Relaxed structures: Fm-3m PbS(100) on Ia-3 Dy2O3(110)

9 cells of PbS(100) on 2 of Dy2O3(110), with [01-3] along [1-1-1]; the film is strained by +2.7% and −3.2% in the plane and +0.3% along its normal. The learned potential PET-MAD placed the film on the substrate, for up to three pairs of terminations. DFT then relaxed up to 6 Å on each side of the interface, with the rest of the substrate held and the rest of the film rigid, and the same atoms of each slab alone.

The interface (80 Dy, 120 O, 72 Pb and 72 S atoms), relaxed in r2SCAN+rVV10:
344
Lattice="9.1537 0 0 3.0512 17.2604 0 0 0 53.76" pbc="T T F"
O 5.145 0.819 6.619
O 5.414 7.994 6.63
O 2.094 9.449 6.619
O 11.516 16.624 6.63
Dy 1.732 5.115 6.662
O 3.921 5.131 6.701
Dy 7.834 13.746 6.662
O 10.023 13.761 6.701
O 8.72 5.513 6.827
O 5.668 14.143 6.827
Dy 4.372 2.923 6.864
Dy 7.404 7.255 6.88
Dy 10.474 11.553 6.864
Dy 4.353 15.885 6.88
Dy 7.298 1.181 7.041
O 2.042 3.065 6.951
O 6.482 3.267 7.015
Dy 4.247 9.812 7.041
O 8.145 11.695 6.951
O 3.431 11.897 7.015
Dy 4.388 6.594 8.245
O 8.396 8.537 8.249
Dy 10.49 15.224 8.245
O 5.345 17.167 8.249
O 2.034 6.392 8.375
O 8.136 15.023 8.375
O 8.664 2.267 8.533
Dy 7.659 4.277 8.499
O 5.612 10.897 8.533
Dy 4.607 12.907 8.499
Dy 10.652 8.612 8.565
Dy 7.601 17.242 8.565
O 6.594 6.322 8.652
O 3.543 14.952 8.652
O 6.784 0.093 8.9
Dy 1.683 2.012 8.851
O 4.015 2.174 8.891
O 3.733 8.723 8.9
Dy 7.786 10.642 8.851
O 10.118 10.804 8.891
O 6.587 3.245 10.314
O 4.064 5.603 10.291
Dy 7.825 7.393 10.266
O 3.535 11.875 10.314
O 10.166 14.234 10.291
Dy 4.774 16.023 10.266
O 8.679 5.253 10.397
O 5.628 13.883 10.397
Dy 7.806 1.363 10.477
Dy 1.725 5.671 10.493
Dy 4.755 9.993 10.477
Dy 7.827 14.301 10.493
O 2.048 3.466 10.563
O 9.987 7.826 10.636
O 8.15 12.096 10.563
O 6.936 16.456 10.636
O 0.847 0.788 10.653
Dy 4.392 3.39 10.715
O 6.949 9.418 10.653
Dy 10.495 12.021 10.715
O 3.904 8.624 12.028
O 10.006 17.254 12.028
Dy 7.431 4.454 12.107
O 6.83 6.708 12.116
Dy 4.38 13.084 12.107
O 3.779 15.338 12.116
O 3.779 1.839 12.259
Dy 1.526 2.158 12.348
Dy 4.577 6.473 12.348
O 9.881 10.47 12.259
Dy 7.628 10.788 12.348
Dy 10.679 15.103 12.348
O 8.427 2.476 12.436
O 5.375 11.106 12.436
O 2.324 6.237 12.579
Dy 1.722 8.491 12.588
O 8.427 14.867 12.579
Dy 7.825 17.121 12.588
O 5.25 4.321 12.667
O 11.353 12.951 12.667
Dy 7.825 0.94 13.975
Dy 4.774 9.57 13.975
O 0.997 0.856 14.14
O 2.199 3.51 14.051
O 8.301 5.114 14.062
O 7.099 9.486 14.14
O 8.301 12.14 14.051
O 5.25 13.744 14.062
Dy 4.38 2.958 14.216
Dy 7.431 7.273 14.216
Dy 10.483 11.589 14.216
Dy 4.38 15.904 14.216
O 9.629 7.698 14.293
O 6.577 16.328 14.293
O 5.628 1.086 14.381
O 5.106 7.374 14.371
O 2.576 9.716 14.381
O 11.208 16.004 14.371
Dy 1.329 5.533 14.457
Dy 7.431 14.163 14.457
Dy 1.329 2.297 15.844
O 5.375 4.233 15.765
Dy 7.431 10.927 15.844
O 2.324 12.863 15.765
O 8.157 2.113 15.853
O 5.106 10.743 15.853
O 2.576 6.612 15.996
O 8.679 15.242 15.996
Dy 4.577 0 16.085
Dy 7.628 4.315 16.085
Dy 1.526 8.63 16.085
Dy 4.577 12.945 16.085
O 3.526 2.018 16.173
O 9.629 10.648 16.173
Dy 4.774 6.334 16.326
O 7.099 6.518 16.316
Dy 10.876 14.964 16.326
O 4.048 15.148 16.316
O 9.881 4.397 16.404
O 6.83 13.028 16.404
Dy 4.774 3.097 17.712
Dy 10.876 11.727 17.712
O 0.997 1.256 17.799
O 9.629 7.545 17.788
O 7.099 9.887 17.799
O 6.577 16.175 17.788
O 5.628 0.932 17.877
O 2.576 9.563 17.877
Dy 7.825 1.357 17.953
Dy 1.722 5.672 17.953
O 5.106 7.774 18.03
Dy 4.774 9.987 17.953
Dy 7.825 14.302 17.953
O 11.208 16.404 18.03
O 6.955 3.516 18.108
O 3.904 5.12 18.118
O 3.904 12.146 18.108
O 10.006 13.75 18.118
Dy 7.431 7.691 18.194
Dy 4.38 16.321 18.194
O 0.859 4.325 19.507
O 6.952 12.93 19.495
Dy 4.402 0.132 19.599
O 3.81 2.403 19.591
Dy 10.439 8.786 19.579
O 9.873 11.03 19.624
O 6.808 6.146 19.737
O 3.815 14.794 19.746
Dy 1.562 2.147 19.791
Dy 4.567 6.486 19.808
Dy 7.602 10.786 19.84
Dy 10.709 15.069 19.807
O 2.318 6.81 19.912
O 8.449 15.426 19.893
O 8.459 1.954 20.03
Dy 7.85 4.191 20.024
O 5.337 10.522 20.048
Dy 4.78 12.798 20.043
O 2.22 0.024 20.139
O 8.266 8.61 20.131
Dy 1.74 5.263 21.43
Dy 7.858 13.925 21.494
O 11.384 16.458 21.497
O 5.317 0.873 21.557
O 4.033 5.203 21.608
O 5.174 7.793 21.582
O 2.041 9.413 21.598
O 10.155 13.778 21.583
Dy 4.437 3.013 21.678
Dy 7.358 7.264 21.737
O 3.462 11.999 21.741
O 2.119 3.08 21.798
O 6.652 3.412 21.794
Dy 10.395 11.571 21.784
O 5.654 13.995 21.84
Dy 4.458 15.891 21.784
Dy 7.527 1.235 21.934
O 8.694 5.417 21.875
Dy 4.28 9.819 21.934
O 8.138 11.681 21.856
O 8.28 8.621 23.122
O 8.284 15.308 23.122
O 2.459 0.031 23.228
O 5.564 10.938 23.209
Dy 10.56 15.304 23.194
Dy 4.327 6.635 23.322
O 8.819 2.34 23.444
Dy 7.687 4.314 23.448
O 2.006 6.362 23.37
Dy 4.558 12.893 23.387
O 3.471 14.755 23.407
Dy 10.451 8.559 23.5
Dy 4.75 0.07 23.55
O 6.474 6.156 23.623
Dy 1.876 2.005 23.662
Dy 7.596 10.6 23.702
O 7.001 0.133 23.801
O 4.114 2.397 23.796
O 3.596 8.678 23.845
O 9.934 10.71 23.94
Pb 1.518 5.508 25.51
S 7.702 12.854 25.459
Pb 8.093 1.176 25.631
S 3.087 12.036 25.64
Pb 7.009 6.945 25.991
Pb 3.777 9.238 26.022
Pb 4.631 3.126 26.099
S 4.057 6.044 26.128
S 7.394 3.875 26.171
S 9.771 7.893 26.192
S 6.436 9.603 26.227
Pb 9.652 11.104 26.19
S 5.399 0.295 26.424
S 1.822 2.071 26.393
Pb 5.668 16.786 26.425
Pb 9.493 14.962 26.539
S 3.051 15.691 26.504
Pb 4.85 13.511 26.852
Pb 7.507 4.113 29.111
Pb 5.704 9.697 29.132
S 1.044 5.139 29.204
Pb 3.817 6.027 29.224
S 6.528 6.942 29.227
Pb 9.34 7.845 29.202
S 5.966 16.651 29.202
Pb 5.646 0.462 29.311
S 8.391 1.289 29.291
Pb 1.951 2.313 29.285
S 4.708 3.221 29.254
S 9.707 14.706 29.252
Pb 3.22 15.888 29.312
S 2.783 8.952 29.364
S 8.182 10.902 29.409
Pb 11.004 11.589 29.407
S 4.41 12.654 29.368
Pb 7.205 13.518 29.428
S 5.8 0.265 32.232
Pb 8.512 1.224 32.232
S 2.07 2.183 32.232
Pb 4.783 3.142 32.232
S 7.495 4.101 32.232
Pb 1.053 5.06 32.232
S 3.765 6.019 32.232
Pb 6.478 6.978 32.232
S 9.19 7.937 32.232
Pb 2.748 8.896 32.232
S 5.461 9.855 32.232
Pb 8.173 10.813 32.232
S 10.885 11.772 32.232
Pb 4.444 12.731 32.232
S 7.156 13.69 32.232
Pb 9.868 14.649 32.232
S 3.426 15.608 32.232
Pb 6.139 16.567 32.232
Pb 5.8 0.265 35.214
S 8.512 1.224 35.214
Pb 2.07 2.183 35.214
S 4.783 3.142 35.214
Pb 7.495 4.101 35.214
S 1.053 5.06 35.214
Pb 3.765 6.019 35.214
S 6.478 6.978 35.214
Pb 9.19 7.937 35.214
S 2.748 8.896 35.214
Pb 5.461 9.855 35.214
S 8.173 10.813 35.214
Pb 10.885 11.772 35.214
S 4.444 12.731 35.214
Pb 7.156 13.69 35.214
S 9.868 14.649 35.214
Pb 3.426 15.608 35.214
S 6.139 16.567 35.214
S 5.8 0.265 38.196
Pb 8.512 1.224 38.196
S 2.07 2.183 38.196
Pb 4.783 3.142 38.196
S 7.495 4.101 38.196
Pb 1.053 5.06 38.196
S 3.765 6.019 38.196
Pb 6.478 6.978 38.196
S 9.19 7.937 38.196
Pb 2.748 8.896 38.196
S 5.461 9.855 38.196
Pb 8.173 10.813 38.196
S 10.885 11.772 38.196
Pb 4.444 12.731 38.196
S 7.156 13.69 38.196
Pb 9.868 14.649 38.196
S 3.426 15.608 38.196
Pb 6.139 16.567 38.196
Pb 5.8 0.265 41.178
S 8.512 1.224 41.178
Pb 2.07 2.183 41.178
S 4.783 3.142 41.178
Pb 7.495 4.101 41.178
S 1.053 5.06 41.178
Pb 3.765 6.019 41.178
S 6.478 6.978 41.178
Pb 9.19 7.937 41.178
S 2.748 8.896 41.178
Pb 5.461 9.855 41.178
S 8.173 10.813 41.178
Pb 10.885 11.772 41.178
S 4.444 12.731 41.178
Pb 7.156 13.69 41.178
S 9.868 14.649 41.178
Pb 3.426 15.608 41.178
S 6.139 16.567 41.178
S 5.814 0.235 44.324
Pb 8.515 1.222 44.271
S 2.085 2.153 44.324
Pb 4.785 3.14 44.271
S 7.509 4.071 44.324
Pb 1.056 5.057 44.271
S 3.78 5.988 44.324
Pb 6.481 6.975 44.271
S 9.204 7.906 44.324
Pb 2.751 8.893 44.271
S 5.475 9.824 44.324
Pb 8.176 10.811 44.271
S 10.9 11.742 44.324
Pb 4.446 12.729 44.271
S 7.17 13.66 44.324
Pb 9.871 14.646 44.271
S 3.441 15.577 44.324
Pb 6.141 16.564 44.271
Pb 5.761 0.367 47.115
S 8.56 1.091 47.055
Pb 2.032 2.285 47.115
S 4.83 3.009 47.055
Pb 7.456 4.203 47.115
S 1.101 4.927 47.055
Pb 3.727 6.12 47.115
S 6.526 6.845 47.055
Pb 9.151 8.038 47.115
S 2.796 8.763 47.055
Pb 5.422 9.956 47.115
S 8.221 10.68 47.055
Pb 10.846 11.874 47.115
S 4.491 12.598 47.055
Pb 7.117 13.792 47.115
S 9.916 14.516 47.055
Pb 3.388 15.71 47.115
S 6.186 16.434 47.055

The strained slab of Fm-3m PbS(100) alone (72 Pb and 72 S atoms), relaxed in r2SCAN+rVV10:
144
Lattice="9.1537 0 0 3.0512 17.2604 0 0 0 34.56" pbc="T T F"
S 5.86 0.158 6.93
Pb 8.491 1.337 6.871
S 2.129 2.074 6.932
Pb 4.763 3.257 6.871
S 7.559 3.991 6.932
Pb 1.035 5.17 6.869
S 3.828 5.915 6.93
Pb 6.458 7.089 6.869
S 9.253 7.826 6.931
Pb 2.731 9.013 6.868
S 5.523 9.746 6.931
Pb 8.152 10.928 6.869
S 10.947 11.665 6.931
Pb 4.423 12.844 6.871
S 7.216 13.582 6.931
Pb 9.846 14.761 6.868
S 3.486 15.499 6.932
Pb 6.118 16.679 6.869
Pb 5.819 0.271 9.713
S 8.544 1.199 9.66
Pb 2.088 2.188 9.713
S 4.817 3.116 9.659
Pb 7.516 4.106 9.712
S 1.086 5.035 9.661
Pb 3.787 6.024 9.713
S 6.512 6.953 9.659
Pb 9.212 7.943 9.716
S 2.786 8.871 9.658
Pb 5.484 9.863 9.712
S 8.209 10.789 9.66
Pb 10.908 11.777 9.712
S 4.477 12.705 9.659
Pb 7.176 13.695 9.712
S 9.901 14.625 9.659
Pb 3.446 15.613 9.714
S 6.169 16.542 9.66
S 5.817 0.277 12.809
Pb 8.53 1.236 12.809
S 2.088 2.195 12.809
Pb 4.8 3.154 12.809
S 7.513 4.113 12.809
Pb 1.071 5.072 12.809
S 3.783 6.031 12.809
Pb 6.495 6.99 12.809
S 9.208 7.949 12.809
Pb 2.766 8.908 12.809
S 5.478 9.866 12.809
Pb 8.191 10.825 12.809
S 10.903 11.784 12.809
Pb 4.461 12.743 12.809
S 7.174 13.702 12.809
Pb 9.886 14.661 12.809
S 3.444 15.62 12.809
Pb 6.157 16.579 12.809
Pb 5.817 0.277 15.791
S 8.53 1.236 15.791
Pb 2.088 2.195 15.791
S 4.8 3.154 15.791
Pb 7.513 4.113 15.791
S 1.071 5.072 15.791
Pb 3.783 6.031 15.791
S 6.495 6.99 15.791
Pb 9.208 7.949 15.791
S 2.766 8.908 15.791
Pb 5.478 9.866 15.791
S 8.191 10.825 15.791
Pb 10.903 11.784 15.791
S 4.461 12.743 15.791
Pb 7.174 13.702 15.791
S 9.886 14.661 15.791
Pb 3.444 15.62 15.791
S 6.157 16.579 15.791
S 5.817 0.277 18.773
Pb 8.53 1.236 18.773
S 2.088 2.195 18.773
Pb 4.8 3.154 18.773
S 7.513 4.113 18.773
Pb 1.071 5.072 18.773
S 3.783 6.031 18.773
Pb 6.495 6.99 18.773
S 9.208 7.949 18.773
Pb 2.766 8.908 18.773
S 5.478 9.866 18.773
Pb 8.191 10.825 18.773
S 10.903 11.784 18.773
Pb 4.461 12.743 18.773
S 7.174 13.702 18.773
Pb 9.886 14.661 18.773
S 3.444 15.62 18.773
Pb 6.157 16.579 18.773
Pb 5.817 0.277 21.755
S 8.53 1.236 21.755
Pb 2.088 2.195 21.755
S 4.8 3.154 21.755
Pb 7.513 4.113 21.755
S 1.071 5.072 21.755
Pb 3.783 6.031 21.755
S 6.495 6.99 21.755
Pb 9.208 7.949 21.755
S 2.766 8.908 21.755
Pb 5.478 9.866 21.755
S 8.191 10.825 21.755
Pb 10.903 11.784 21.755
S 4.461 12.743 21.755
Pb 7.174 13.702 21.755
S 9.886 14.661 21.755
Pb 3.444 15.62 21.755
S 6.157 16.579 21.755
Pb 8.533 1.234 24.848
Pb 4.803 3.151 24.848
Pb 1.074 5.069 24.848
Pb 6.498 6.987 24.848
Pb 2.769 8.905 24.848
Pb 8.194 10.823 24.848
Pb 4.464 12.741 24.848
Pb 9.889 14.658 24.848
Pb 6.159 16.576 24.848
S 5.832 0.247 24.901
S 2.103 2.165 24.901
S 7.527 4.082 24.901
S 3.798 6 24.901
S 9.222 7.918 24.901
S 5.493 9.836 24.901
S 10.917 11.754 24.901
S 7.188 13.671 24.901
S 3.459 15.589 24.901
S 8.578 1.103 27.632
S 4.848 3.021 27.632
S 1.119 4.939 27.632
S 6.543 6.857 27.632
S 2.814 8.775 27.632
S 8.239 10.692 27.632
S 4.509 12.61 27.632
S 9.934 14.528 27.632
S 6.204 16.446 27.632
Pb 5.779 0.379 27.692
Pb 2.05 2.297 27.692
Pb 7.474 4.215 27.692
Pb 3.745 6.132 27.692
Pb 9.169 8.05 27.692
Pb 5.44 9.968 27.692
Pb 10.864 11.886 27.692
Pb 7.135 13.804 27.692
Pb 3.406 15.722 27.692

The interface (80 Dy, 120 O, 72 Pb and 72 S atoms), relaxed in r2SCAN+rVV10:
344
Lattice="9.1537 0 0 3.0512 17.2604 0 0 0 53.76" pbc="T T F"
O 3.824 2.335 6.615
O 0.855 4.252 6.553
O 9.926 10.965 6.615
O 6.957 12.883 6.553
Dy 4.31 0.214 6.74
Dy 10.412 8.844 6.74
O 6.643 5.915 6.771
O 2.444 6.97 6.812
O 3.592 14.545 6.771
O 8.546 15.6 6.812
Dy 1.538 2.22 6.92
Dy 4.603 6.518 6.949
Dy 7.64 10.85 6.92
Dy 10.706 15.148 6.949
O 8.491 1.954 7.123
Dy 7.912 4.162 7.098
O 5.439 10.584 7.123
Dy 4.861 12.792 7.098
O 2.265 0.017 7.162
O 8.367 8.647 7.162
Dy 1.72 5.336 8.265
Dy 7.823 13.966 8.265
O 4.033 5.219 8.542
O 5.244 7.819 8.503
O 10.135 13.849 8.542
O 11.347 16.449 8.503
O 5.242 0.812 8.564
Dy 7.441 7.254 8.578
O 2.191 9.442 8.564
Dy 4.39 15.884 8.578
Dy 4.401 2.991 8.654
Dy 10.503 11.621 8.654
O 2.08 3.1 8.839
O 6.592 3.377 8.8
O 8.688 5.39 8.8
O 8.183 11.73 8.839
O 3.541 12.008 8.8
O 5.636 14.021 8.8
Dy 7.465 1.255 8.905
Dy 4.414 9.885 8.905
O 8.42 8.53 10.215
O 5.369 17.16 10.215
O 2.052 6.427 10.29
Dy 4.372 6.618 10.335
O 8.154 15.057 10.29
Dy 10.475 15.248 10.335
O 8.691 2.306 10.479
O 5.64 10.936 10.479
Dy 4.572 0 10.567
Dy 7.641 4.323 10.554
O 6.577 6.33 10.618
Dy 10.674 8.63 10.567
Dy 4.59 12.954 10.554
O 3.526 14.96 10.618
Dy 1.731 2.022 10.782
O 4.048 2.21 10.782
Dy 7.834 10.652 10.782
O 10.151 10.84 10.782
O 6.841 0.073 10.877
O 3.79 8.703 10.877
Dy 7.825 7.412 12.179
Dy 4.774 16.043 12.179
O 6.577 3.23 12.255
O 8.679 5.248 12.344
O 4.048 5.572 12.265
O 3.526 11.86 12.255
O 5.628 13.878 12.344
O 10.151 14.202 12.265
Dy 7.825 1.357 12.42
Dy 1.722 5.672 12.42
Dy 4.774 9.987 12.42
Dy 7.825 14.302 12.42
O 2.054 3.459 12.497
O 8.157 12.089 12.497
O 0.852 0.805 12.585
O 10.006 7.831 12.575
O 6.955 9.435 12.585
O 6.955 16.462 12.575
Dy 4.38 3.375 12.661
Dy 10.483 12.006 12.661
Dy 7.431 4.454 14.048
O 3.904 8.624 13.969
Dy 4.38 13.084 14.048
O 10.006 17.254 13.969
O 6.83 6.708 14.057
O 3.779 15.338 14.057
O 3.779 1.839 14.2
O 9.881 10.47 14.2
Dy 1.526 2.158 14.289
Dy 4.577 6.473 14.289
Dy 7.628 10.788 14.289
Dy 10.679 15.103 14.289
O 8.427 2.476 14.377
O 5.375 11.106 14.377
O 2.324 6.237 14.52
Dy 1.722 8.491 14.529
O 8.427 14.867 14.52
Dy 7.825 17.121 14.529
O 5.25 4.321 14.608
O 11.353 12.951 14.608
Dy 7.825 0.94 15.916
Dy 4.774 9.57 15.916
O 2.199 3.51 15.992
O 8.301 5.114 16.003
O 8.301 12.14 15.992
O 5.25 13.744 16.003
O 0.997 0.856 16.081
O 7.099 9.486 16.081
Dy 4.38 2.958 16.157
Dy 7.431 7.273 16.157
O 9.629 7.698 16.234
Dy 10.483 11.589 16.157
Dy 4.38 15.904 16.157
O 6.577 16.328 16.234
O 5.628 1.086 16.322
O 5.106 7.374 16.312
O 2.576 9.716 16.322
O 11.208 16.004 16.312
Dy 1.329 5.533 16.398
Dy 7.431 14.163 16.398
O 5.375 4.233 17.706
O 2.324 12.863 17.706
O 8.157 2.113 17.794
Dy 1.329 2.297 17.785
O 5.106 10.743 17.794
Dy 7.431 10.927 17.785
O 2.576 6.612 17.937
O 8.679 15.242 17.937
Dy 4.577 0 18.026
Dy 7.628 4.315 18.026
Dy 1.526 8.63 18.026
Dy 4.577 12.945 18.026
O 3.526 2.018 18.114
O 9.629 10.648 18.114
O 9.881 4.397 18.345
Dy 4.774 6.334 18.266
O 7.099 6.518 18.257
O 6.83 13.028 18.345
Dy 10.876 14.964 18.266
O 4.048 15.148 18.257
Dy 4.807 3.096 19.639
O 9.598 7.513 19.723
O 7.053 9.851 19.706
Dy 10.86 11.751 19.672
O 6.593 16.195 19.722
O 5.665 0.943 19.79
O 1.048 1.255 19.753
O 2.547 9.551 19.837
Dy 7.867 1.351 19.892
Dy 1.743 5.661 19.894
Dy 4.722 9.998 19.887
Dy 7.834 14.319 19.868
O 3.909 5.118 20.046
O 5.087 7.774 19.96
O 10.003 13.763 20.037
O 11.235 16.407 19.961
O 6.991 3.534 20.053
Dy 7.39 7.68 20.098
O 3.891 12.158 20.085
Dy 4.391 16.315 20.115
O 6.918 12.924 21.405
Dy 4.482 0.156 21.535
O 3.868 2.419 21.535
O 0.982 4.284 21.512
Dy 10.419 8.727 21.506
O 9.78 10.971 21.493
O 6.81 6.168 21.675
Dy 7.526 10.773 21.684
O 3.811 14.795 21.695
Dy 1.643 2.151 21.798
Dy 4.541 6.473 21.784
O 8.426 15.421 21.815
O 2.314 6.771 21.861
Dy 10.677 15.094 21.86
O 8.536 1.96 21.958
Dy 7.911 4.208 21.991
O 5.282 10.515 22.023
O 2.296 0.008 22.107
O 8.231 8.642 22.108
Dy 4.699 12.779 22.16
Dy 7.788 13.825 23.222
O 5.504 0.904 23.347
O 10.013 13.573 23.253
Dy 1.794 5.175 23.409
O 11.53 16.517 23.363
O 4.078 5.147 23.507
Dy 7.365 7.285 23.503
O 5.22 7.812 23.468
O 2.023 9.361 23.456
Dy 4.469 15.916 23.487
Dy 4.615 2.98 23.586
Dy 10.264 11.491 23.588
Dy 7.575 1.196 23.732
O 6.812 3.385 23.652
O 8.748 5.571 23.685
O 7.938 11.618 23.703
O 3.383 11.841 23.746
O 5.684 14.169 23.661
O 2.258 2.993 23.832
Dy 4.082 9.697 23.759
Pb 6.907 10.58 25.477
Pb 4.473 6.278 25.661
Pb 7.994 4.532 25.751
S 8.939 1.46 26.213
Pb 2.365 2.683 26.237
Pb 2.991 12.27 26.212
S 1.684 5.423 26.268
S 7.209 7.197 26.263
Pb 10.18 8.433 26.295
S 6.519 16.915 26.286
S 5.161 3.593 26.363
S 9.27 11.123 26.409
S 3.601 9.524 26.453
Pb 7.668 14.423 26.538
S 5.562 12.625 26.599
S 10.284 15.303 26.572
Pb 6.072 0.635 26.652
Pb 3.692 16.157 26.661
S 9.851 8.375 29.124
Pb 7.088 7.335 29.186
S 7.689 14.248 29.234
S 6.293 0.756 29.341
Pb 5.314 3.713 29.266
S 8.074 4.546 29.3
Pb 1.658 5.482 29.253
S 4.362 6.476 29.279
Pb 3.512 9.261 29.322
Pb 8.903 11.118 29.285
S 2.392 12.198 29.307
Pb 10.466 14.92 29.349
S 3.919 16.142 29.29
Pb 9.002 1.821 29.368
S 2.591 2.655 29.369
S 6.172 10.208 29.416
Pb 5.174 12.857 29.379
Pb 6.609 17.109 29.366
Pb 6.407 0.702 32.299
S 9.119 1.661 32.299
Pb 2.677 2.62 32.299
S 5.39 3.579 32.299
Pb 8.102 4.538 32.299
S 1.66 5.497 32.299
Pb 4.373 6.456 32.299
S 7.085 7.415 32.299
Pb 9.797 8.374 32.299
S 3.356 9.332 32.299
Pb 6.068 10.291 32.299
S 8.78 11.25 32.299
Pb 2.338 12.209 32.299
S 5.051 13.168 32.299
Pb 7.763 14.127 32.299
S 10.475 15.086 32.299
Pb 4.034 16.045 32.299
S 6.746 17.004 32.299
S 6.407 0.702 35.282
Pb 9.119 1.661 35.282
S 2.677 2.62 35.282
Pb 5.39 3.579 35.282
S 8.102 4.538 35.282
Pb 1.66 5.497 35.282
S 4.373 6.456 35.282
Pb 7.085 7.415 35.282
S 9.797 8.374 35.282
Pb 3.356 9.332 35.282
S 6.068 10.291 35.282
Pb 8.78 11.25 35.282
S 2.338 12.209 35.282
Pb 5.051 13.168 35.282
S 7.763 14.127 35.282
Pb 10.475 15.086 35.282
S 4.034 16.045 35.282
Pb 6.746 17.004 35.282
Pb 6.407 0.702 38.264
S 9.119 1.661 38.264
Pb 2.677 2.62 38.264
S 5.39 3.579 38.264
Pb 8.102 4.538 38.264
S 1.66 5.497 38.264
Pb 4.373 6.456 38.264
S 7.085 7.415 38.264
Pb 9.797 8.374 38.264
S 3.356 9.332 38.264
Pb 6.068 10.291 38.264
S 8.78 11.25 38.264
Pb 2.338 12.209 38.264
S 5.051 13.168 38.264
Pb 7.763 14.127 38.264
S 10.475 15.086 38.264
Pb 4.034 16.045 38.264
S 6.746 17.004 38.264
S 6.407 0.702 41.246
Pb 9.119 1.661 41.246
S 2.677 2.62 41.246
Pb 5.39 3.579 41.246
S 8.102 4.538 41.246
Pb 1.66 5.497 41.246
S 4.373 6.456 41.246
Pb 7.085 7.415 41.246
S 9.797 8.374 41.246
Pb 3.356 9.332 41.246
S 6.068 10.291 41.246
Pb 8.78 11.25 41.246
S 2.338 12.209 41.246
Pb 5.051 13.168 41.246
S 7.763 14.127 41.246
Pb 10.475 15.086 41.246
S 4.034 16.045 41.246
Pb 6.746 17.004 41.246
Pb 6.409 0.7 44.339
Pb 2.68 2.618 44.339
Pb 8.105 4.535 44.339
Pb 4.375 6.453 44.339
Pb 9.8 8.371 44.339
Pb 6.071 10.289 44.339
Pb 2.341 12.207 44.339
Pb 7.766 14.124 44.339
Pb 4.036 16.042 44.339
S 9.133 1.631 44.392
S 5.404 3.549 44.392
S 1.675 5.466 44.392
S 7.099 7.384 44.392
S 3.37 9.302 44.392
S 8.794 11.22 44.392
S 5.065 13.138 44.392
S 10.49 15.056 44.392
S 6.76 16.973 44.392
S 6.455 0.569 47.123
S 2.725 2.487 47.123
S 8.15 4.405 47.123
S 4.42 6.323 47.123
S 9.845 8.241 47.123
S 6.115 10.158 47.123
S 2.386 12.076 47.123
S 7.811 13.994 47.123
S 4.081 15.912 47.123
Pb 9.08 1.763 47.183
Pb 5.351 3.681 47.183
Pb 1.622 5.599 47.183
Pb 7.046 7.516 47.183
Pb 3.317 9.434 47.183
Pb 8.741 11.352 47.183
Pb 5.012 13.27 47.183
Pb 10.436 15.188 47.183
Pb 6.707 17.105 47.183
